Relaxed surfaces of Cu12AsS2Se3 (P-1)

Miller indices refer to the conventional cell with roughly a = 6.8 Å, b = 6.7 Å, c = 14.1 Å, alpha = 84.6°, beta = 93.1°, gamma = 120.8°. A slab's termination, or an adsorbate's site, needn't be the most stable one. Unless it was free, the lattice is the bulk crystal's, which may come from another functional.

A (001) slab with H added as an adsorbate (2 As, 24 Cu, 1 H, 4 S and 6 Se atoms), relaxed in RPBE with the first 18 atoms held:
37
Lattice="6.9567 0 0 3.3024 6.1986 0 0 0 26.3496" pbc="T T F"
Se 6.969 3.795 5.989
Cu 4.608 3.722 6.238
Se 3.459 1.636 6.315
Se 3.392 5.761 6.302
Cu 1.035 1.801 6.786
Cu 8.031 5.816 6.874
Cu 5.347 1.927 8.007
Cu 2.732 3.887 8.004
Cu 6.127 4.612 8.102
Cu 2.858 1.034 8.618
Cu 0.176 0.15 8.687
Cu 7.499 2.741 9.16
Cu 8.157 5.444 9.721
Cu 4.696 3.482 9.942
S 2.408 3.518 10.25
S 5.865 5.529 10.184
As 5.846 1.364 10.458
Cu 1.357 1.185 10.964
Cu 6.627 1.912 12.717
As 1.978 1.123 13.468
S 8.664 5.085 13.704
S 5.249 3.344 13.948
Cu 2.944 3.183 14.273
Cu 6.474 5.276 14.321
Cu 6.932 0.208 14.512
Cu 7.457 2.601 15.155
Cu 4.921 1.899 15.612
Cu 2.395 0.947 15.883
Cu 4.461 4.704 15.908
Cu 8.688 4.77 15.955
Cu 6.883 0.791 17.035
Cu 6.551 5.122 17.268
Cu 3.173 3.004 17.352
Se 7.745 3.079 17.629
Se 4.39 0.959 17.719
Se 3.963 5.097 18.389
H 5.472 5.244 18.746

A (001) slab with H added as an adsorbate (2 As, 24 Cu, 1 H, 4 S and 6 Se atoms), relaxed in RPBE with the first 18 atoms held:
37
Lattice="6.9567 0 0 3.3024 6.1986 0 0 0 26.3496" pbc="T T F"
Se 6.969 3.795 5.989
Cu 4.608 3.722 6.238
Se 3.459 1.636 6.315
Se 3.392 5.761 6.302
Cu 1.035 1.801 6.786
Cu 8.031 5.816 6.874
Cu 5.347 1.927 8.007
Cu 2.732 3.887 8.004
Cu 6.127 4.612 8.102
Cu 2.858 1.034 8.618
Cu 0.176 0.15 8.687
Cu 7.499 2.741 9.16
Cu 8.157 5.444 9.721
Cu 4.696 3.482 9.942
S 2.408 3.518 10.25
S 5.865 5.529 10.184
As 5.846 1.364 10.458
Cu 1.357 1.185 10.964
Cu 6.628 1.797 12.739
As 2.009 1.167 13.455
S 8.716 5.021 13.783
S 5.299 3.272 14.014
Cu 6.486 5.309 14.173
Cu 0.101 0.11 14.546
Cu 2.946 3.159 14.471
Cu 7.371 2.622 15.154
Cu 4.907 1.613 15.527
Cu 2.39 0.865 15.853
Cu 4.685 4.58 15.911
Cu 8.529 4.958 16.08
Cu 6.991 0.601 17.071
Cu 3.386 2.866 17.308
Se 7.914 2.881 17.567
Cu 6.378 5.324 17.738
Se 4.624 0.833 17.786
Se 4.182 4.906 18.304
H 6.889 3.777 18.425

A (001) slab (2 As, 24 Cu, 4 S and 6 Se atoms), relaxed in RPBE with the first 18 atoms held:
36
Lattice="6.9567 0 0 3.3024 6.1986 0 0 0 26.3496" pbc="T T F"
Se 6.969 3.795 5.989
Cu 4.608 3.722 6.238
Se 3.459 1.636 6.315
Se 3.392 5.761 6.302
Cu 1.035 1.801 6.786
Cu 8.031 5.816 6.874
Cu 5.347 1.927 8.007
Cu 2.732 3.887 8.004
Cu 6.127 4.612 8.102
Cu 2.858 1.034 8.618
Cu 0.176 0.15 8.687
Cu 7.499 2.741 9.16
Cu 8.157 5.444 9.721
Cu 4.696 3.482 9.942
S 2.408 3.518 10.25
S 5.865 5.529 10.184
As 5.846 1.364 10.458
Cu 1.357 1.185 10.964
Cu 6.452 1.381 12.944
As 1.974 1.356 13.401
S 5.347 3.336 13.623
S 8.78 5.471 13.645
Cu 3.01 3.586 13.914
Cu 6.404 5.407 14.007
Cu 4.117 1.525 14.755
Cu 3.896 6.037 14.75
Cu 1.464 2.195 15.599
Cu 5.064 3.854 15.757
Cu 8.455 5.652 15.827
Cu 2.606 0.078 16.417
Cu 3.583 2.327 17.331
Cu 0.186 0.278 17.415
Cu 7.018 4.341 17.695
Se 4.772 0.31 17.976
Se 8.208 2.351 17.966
Se 4.632 4.426 17.985

A (001) slab with CO added as an adsorbate (2 As, 1 C, 24 Cu, 1 O, 4 S and 6 Se atoms), relaxed in RPBE with the first 18 atoms held:
38
Lattice="6.9567 0 0 3.3024 6.1986 0 0 0 26.3496" pbc="T T F"
Se 6.969 3.795 5.989
Cu 4.608 3.722 6.238
Se 3.459 1.636 6.315
Se 3.392 5.761 6.302
Cu 1.035 1.801 6.786
Cu 8.031 5.816 6.874
Cu 5.347 1.927 8.007
Cu 2.732 3.887 8.004
Cu 6.127 4.612 8.102
Cu 2.858 1.034 8.618
Cu 0.176 0.15 8.687
Cu 7.499 2.741 9.16
Cu 8.157 5.444 9.721
Cu 4.696 3.482 9.942
S 2.408 3.518 10.25
S 5.865 5.529 10.184
As 5.846 1.364 10.458
Cu 1.357 1.185 10.964
Cu 6.526 1.409 13.006
As 2.042 1.302 13.373
S 8.83 5.478 13.631
S 5.366 3.359 13.65
Cu 3.065 3.495 13.875
Cu 6.485 5.439 13.892
Cu 3.827 5.957 14.861
Cu 4.721 1.619 15.091
Cu 7.933 2.537 15.138
Cu 5.733 3.946 15.914
Cu 8.259 5.178 15.859
Cu 2.549 0.572 16.048
Cu 3.13 3.215 16.583
Cu 6.628 1.161 16.904
Se 4.14 5.299 17.401
Se 7.757 3.301 17.477
Se 4.334 1.306 17.587
Cu 6.527 5.356 18.228
C 6.47 5.27 20.086
O 6.428 5.225 21.233

A (001) slab with CO added as an adsorbate (2 As, 1 C, 24 Cu, 1 O, 4 S and 6 Se atoms), relaxed in RPBE with the first 18 atoms held:
38
Lattice="6.9567 0 0 3.3024 6.1986 0 0 0 26.3496" pbc="T T F"
Se 6.969 3.795 5.989
Cu 4.608 3.722 6.238
Se 3.459 1.636 6.315
Se 3.392 5.761 6.302
Cu 1.035 1.801 6.786
Cu 8.031 5.816 6.874
Cu 5.347 1.927 8.007
Cu 2.732 3.887 8.004
Cu 6.127 4.612 8.102
Cu 2.858 1.034 8.618
Cu 0.176 0.15 8.687
Cu 7.499 2.741 9.16
Cu 8.157 5.444 9.721
Cu 4.696 3.482 9.942
S 2.408 3.518 10.25
S 5.865 5.529 10.184
As 5.846 1.364 10.458
Cu 1.357 1.185 10.964
Cu 6.555 1.524 12.887
As 2.066 1.348 13.391
S 8.803 5.398 13.603
S 5.345 3.379 13.666
Cu 6.513 5.422 13.9
Cu 3.055 3.469 14.128
Cu 3.719 6.166 14.693
Cu 5.066 1.676 15.233
Cu 7.749 2.556 15.169
Cu 5.091 4.295 15.749
Cu 2.577 0.776 15.838
Cu 8.473 5.023 15.845
Cu 3.181 3.092 16.969
Cu 6.88 0.91 17.066
Se 4.455 1.074 17.535
Se 7.821 3.149 17.55
Cu 6.604 5.189 17.621
Se 4.244 5.111 17.86
C 8.542 5.303 21.803
O 9.513 5.388 22.394

A (001) slab (2 As, 24 Cu, 4 S and 6 Se atoms), relaxed in RPBE with the first 18 atoms held:
36
Lattice="6.9567 0 0 3.3024 6.1986 0 0 0 26.3496" pbc="T T F"
Se 6.969 3.795 5.989
Cu 4.608 3.722 6.238
Se 3.459 1.636 6.315
Se 3.392 5.761 6.302
Cu 1.035 1.801 6.786
Cu 8.031 5.816 6.874
Cu 5.347 1.927 8.007
Cu 2.732 3.887 8.004
Cu 6.127 4.612 8.102
Cu 2.858 1.034 8.618
Cu 0.176 0.15 8.687
Cu 7.499 2.741 9.16
Cu 8.157 5.444 9.721
Cu 4.696 3.482 9.942
S 2.408 3.518 10.25
S 5.865 5.529 10.184
As 5.846 1.364 10.458
Cu 1.357 1.185 10.964
Cu 6.555 1.558 12.881
As 2.054 1.35 13.394
S 8.779 5.392 13.607
S 5.32 3.382 13.672
Cu 6.49 5.416 13.901
Cu 3.034 3.471 14.132
Cu 3.69 6.182 14.681
Cu 5.058 1.678 15.236
Cu 7.75 2.558 15.18
Cu 5.042 4.308 15.747
Cu 2.567 0.769 15.834
Cu 8.466 5.033 15.858
Cu 3.166 3.078 16.983
Cu 6.873 0.902 17.07
Se 4.441 1.053 17.532
Se 7.808 3.136 17.559
Cu 6.581 5.169 17.616
Se 4.224 5.098 17.875
